Relaxed structures: F-43m CuI(110) on Fm-3m BaTe(100)

6 cells of CuI(110) on 6 of BaTe(100), with [1-1-1] along [011]; the film is strained by +1.6% and −4.2% in the plane and +1.2% along its normal. The learned potential PET-MAD placed the film on the substrate, for up to three pairs of terminations. DFT then relaxed up to 6 Å on each side of the interface, with the rest of the substrate held and the rest of the film rigid, and the same atoms of each slab alone.

The interface (36 Ba, 54 Cu, 54 I and 36 Te atoms), relaxed in r2SCAN+rVV10:
180
Lattice="9.9285 0 0 0 14.8927 0 0 0 51.2" pbc="T T F"
Te 0.005 0.005 6.546
Te 4.969 0.005 6.546
Te 0.005 4.969 6.546
Te 4.969 4.969 6.546
Te 0.005 9.933 6.546
Te 4.969 9.933 6.546
Ba 2.488 2.485 6.625
Ba 7.453 2.485 6.625
Ba 2.488 7.449 6.625
Ba 7.453 7.449 6.625
Ba 2.488 12.414 6.625
Ba 7.453 12.414 6.625
Ba 0.006 0.006 10.026
Ba 4.971 0.006 10.026
Te 2.486 2.488 10.047
Te 7.45 2.488 10.047
Ba 0.006 4.97 10.026
Ba 4.971 4.97 10.026
Te 2.486 7.453 10.047
Te 7.45 7.453 10.047
Ba 0.006 9.934 10.026
Ba 4.971 9.934 10.026
Te 2.486 12.417 10.047
Te 7.45 12.417 10.047
Te 0 0 13.548
Te 4.964 0 13.548
Ba 2.482 2.482 13.548
Ba 7.446 2.482 13.548
Te 0 4.964 13.548
Te 4.964 4.964 13.548
Ba 2.482 7.446 13.548
Ba 7.446 7.446 13.548
Te 0 9.928 13.548
Te 4.964 9.928 13.548
Ba 2.482 12.411 13.548
Ba 7.446 12.411 13.548
Ba 0 0 17.059
Ba 4.964 0 17.059
Te 2.482 2.482 17.059
Te 7.446 2.482 17.059
Ba 0 4.964 17.059
Ba 4.964 4.964 17.059
Te 2.482 7.446 17.059
Te 7.446 7.446 17.059
Ba 0 9.928 17.059
Ba 4.964 9.928 17.059
Te 2.482 12.411 17.059
Te 7.446 12.411 17.059
Ba 2.482 2.475 20.491
Ba 7.442 7.45 20.483
Te 0.018 9.904 20.515
Ba 2.476 12.418 20.519
Ba 7.449 12.39 20.535
Te 4.974 0.008 20.602
Te 9.905 0.022 20.57
Ba 7.43 2.468 20.633
Ba 2.497 7.423 20.59
Te 4.952 9.917 20.573
Te 4.985 4.942 20.652
Te 9.905 4.941 20.657
Te 2.485 2.412 23.851
Te 7.458 7.527 23.856
Te 7.475 12.309 23.926
Te 2.44 12.459 23.91
Te 2.507 7.433 24.045
Ba 0.066 9.957 23.982
Ba 4.903 9.984 24.081
Ba 4.995 14.76 24.128
Ba 9.89 14.813 24.089
Ba 0.036 5.015 24.163
Ba 4.909 4.995 24.283
Te 7.375 2.475 24.361
Cu 1.886 2.422 26.222
Cu 8.09 7.88 26.209
Cu 7.445 1.489 26.692
I 0.065 1.235 27.443
I 6.588 6.145 27.352
I 0.178 8.732 27.412
I 3.429 11.42 27.426
I 6.56 13.98 27.373
I 3.224 4.235 27.457
Cu 1.056 10.989 28.119
Cu 4.638 13.159 28.996
Cu 4.8 5.649 29.238
I 6.753 2.544 29.349
I 6.84 9.973 29.376
Cu 4.284 3.121 29.5
I 9.896 5.082 29.469
Cu 7.054 12.526 29.508
I 3.339 0.432 29.554
Cu 7.268 5.071 29.609
I 3.412 7.839 29.583
Cu 4.425 10.645 29.628
I 9.811 12.62 29.59
Cu 0.804 0.121 29.667
Cu 0.871 7.44 29.653
Cu 4.108 13.859 31.507
Cu 7.378 1.446 31.596
Cu 0.732 3.931 31.598
Cu 4.105 6.385 31.584
Cu 7.416 8.902 31.628
Cu 0.735 11.305 31.626
I 0.03 1.432 31.732
I 3.33 3.923 31.74
I 6.695 6.396 31.737
I 0.068 8.826 31.696
I 6.679 13.835 31.718
I 3.322 11.406 31.772
Cu 0.807 0.136 33.818
I 3.376 0.14 33.818
Cu 4.117 2.618 33.818
I 6.685 2.622 33.818
I 0.066 5.104 33.818
Cu 7.426 5.1 33.818
Cu 0.807 7.583 33.818
I 3.376 7.587 33.818
Cu 4.117 10.065 33.818
I 6.685 10.069 33.818
Cu 7.426 12.547 33.818
I 0.066 12.551 33.818
I 0.066 1.381 35.959
Cu 7.426 1.377 35.959
Cu 0.807 3.859 35.959
I 3.376 3.864 35.959
Cu 4.117 6.341 35.959
I 6.685 6.346 35.959
I 0.066 8.828 35.959
Cu 7.426 8.824 35.959
Cu 0.807 11.306 35.959
I 3.376 11.31 35.959
Cu 4.117 13.788 35.959
I 6.685 13.792 35.959
Cu 0.807 0.136 38.101
I 3.376 0.14 38.101
Cu 4.117 2.618 38.101
I 6.685 2.622 38.101
I 0.066 5.104 38.101
Cu 7.426 5.1 38.101
Cu 0.807 7.583 38.101
I 3.376 7.587 38.101
Cu 4.117 10.065 38.101
I 6.685 10.069 38.101
Cu 7.426 12.547 38.101
I 0.066 12.551 38.101
I 0.049 1.437 40.195
I 3.359 3.919 40.195
I 6.668 6.401 40.195
I 0.049 8.883 40.195
I 3.359 11.365 40.195
I 6.668 13.847 40.195
Cu 7.415 1.425 40.33
Cu 0.796 3.907 40.33
Cu 4.105 6.389 40.33
Cu 7.415 8.871 40.33
Cu 0.796 11.354 40.33
Cu 4.105 13.836 40.33
I 3.253 0.27 42.328
I 6.562 2.752 42.328
I 9.872 5.234 42.328
I 3.253 7.716 42.328
I 6.562 10.198 42.328
I 9.872 12.681 42.328
Cu 0.566 0.333 42.498
Cu 3.876 2.815 42.498
Cu 7.185 5.297 42.498
Cu 0.566 7.779 42.498
Cu 3.876 10.261 42.498
Cu 7.185 12.743 42.498
Cu 8.024 0.963 43.416
Cu 1.405 3.445 43.416
Cu 4.714 5.927 43.416
Cu 8.024 8.409 43.416
Cu 1.405 10.892 43.416
Cu 4.714 13.374 43.416
I 0.195 1.583 44.676
I 3.505 4.065 44.676
I 6.814 6.547 44.676
I 0.195 9.029 44.676
I 3.505 11.511 44.676
I 6.814 13.993 44.676

The strained slab of F-43m CuI(110) alone (54 Cu and 54 I atoms), relaxed in r2SCAN+rVV10:
108
Lattice="9.9285 0 0 0 14.8927 0 0 0 30.72" pbc="T T F"
I 0.197 1.569 6.641
I 3.507 4.051 6.641
I 6.816 6.533 6.641
I 0.197 9.015 6.641
I 3.508 11.498 6.641
I 6.816 13.98 6.642
Cu 8.025 0.948 7.907
Cu 1.407 3.429 7.908
Cu 4.717 5.912 7.907
Cu 8.026 8.394 7.907
Cu 1.408 10.876 7.908
Cu 4.717 13.359 7.907
Cu 0.568 0.319 8.82
Cu 3.878 2.801 8.82
Cu 7.187 5.283 8.82
Cu 0.568 7.765 8.82
Cu 3.878 10.247 8.82
Cu 7.187 12.729 8.821
I 3.257 0.252 8.995
I 6.566 2.734 8.995
I 9.875 5.216 8.995
I 3.257 7.698 8.995
I 6.566 10.18 8.995
I 9.875 12.662 8.996
Cu 7.417 1.408 10.995
Cu 0.798 3.89 10.996
Cu 4.108 6.372 10.995
Cu 7.417 8.854 10.995
Cu 0.798 11.336 10.996
Cu 4.108 13.819 10.995
I 0.051 1.42 11.125
I 3.361 3.902 11.125
I 6.67 6.384 11.125
I 0.051 8.866 11.125
I 3.361 11.348 11.125
I 6.67 13.83 11.125
Cu 0.809 0.123 13.22
I 3.378 0.127 13.221
Cu 4.119 2.605 13.22
I 6.687 2.609 13.221
I 0.068 5.091 13.221
Cu 7.428 5.087 13.22
Cu 0.809 7.569 13.22
I 3.378 7.573 13.221
Cu 4.119 10.051 13.22
I 6.687 10.055 13.221
I 0.068 12.537 13.221
Cu 7.428 12.533 13.22
I 0.068 1.368 15.362
Cu 7.428 1.364 15.362
Cu 0.809 3.846 15.362
I 3.378 3.85 15.362
Cu 4.119 6.328 15.362
I 6.687 6.332 15.362
I 0.068 8.814 15.362
Cu 7.428 8.81 15.362
Cu 0.809 11.292 15.362
I 3.378 11.296 15.362
Cu 4.119 13.774 15.362
I 6.687 13.778 15.362
Cu 0.809 0.123 17.503
I 3.378 0.127 17.503
Cu 4.119 2.605 17.503
I 6.687 2.609 17.503
I 0.068 5.091 17.503
Cu 7.428 5.087 17.503
Cu 0.809 7.569 17.503
I 3.378 7.573 17.503
Cu 4.119 10.051 17.503
I 6.687 10.055 17.503
I 0.068 12.537 17.503
Cu 7.428 12.533 17.503
I 0.051 1.423 19.598
I 3.361 3.905 19.598
I 6.67 6.387 19.598
I 0.051 8.87 19.598
I 3.361 11.352 19.598
I 6.67 13.834 19.598
Cu 7.417 1.412 19.733
Cu 0.798 3.894 19.733
Cu 4.107 6.376 19.733
Cu 7.417 8.858 19.733
Cu 0.798 11.34 19.733
Cu 4.107 13.822 19.733
I 3.255 0.257 21.731
I 6.565 2.739 21.731
I 9.874 5.221 21.731
I 3.255 7.703 21.731
I 6.565 10.185 21.731
I 9.874 12.667 21.731
Cu 0.569 0.32 21.901
Cu 3.878 2.802 21.901
Cu 7.188 5.284 21.901
Cu 0.569 7.766 21.901
Cu 3.878 10.248 21.901
Cu 7.188 12.73 21.901
Cu 8.026 0.95 22.819
Cu 1.407 3.432 22.819
Cu 4.716 5.914 22.819
Cu 8.026 8.396 22.819
Cu 1.407 10.878 22.819
Cu 4.716 13.36 22.819
I 0.198 1.569 24.079
I 3.507 4.052 24.079
I 6.816 6.534 24.079
I 0.198 9.016 24.079
I 3.507 11.498 24.079
I 6.816 13.98 24.079
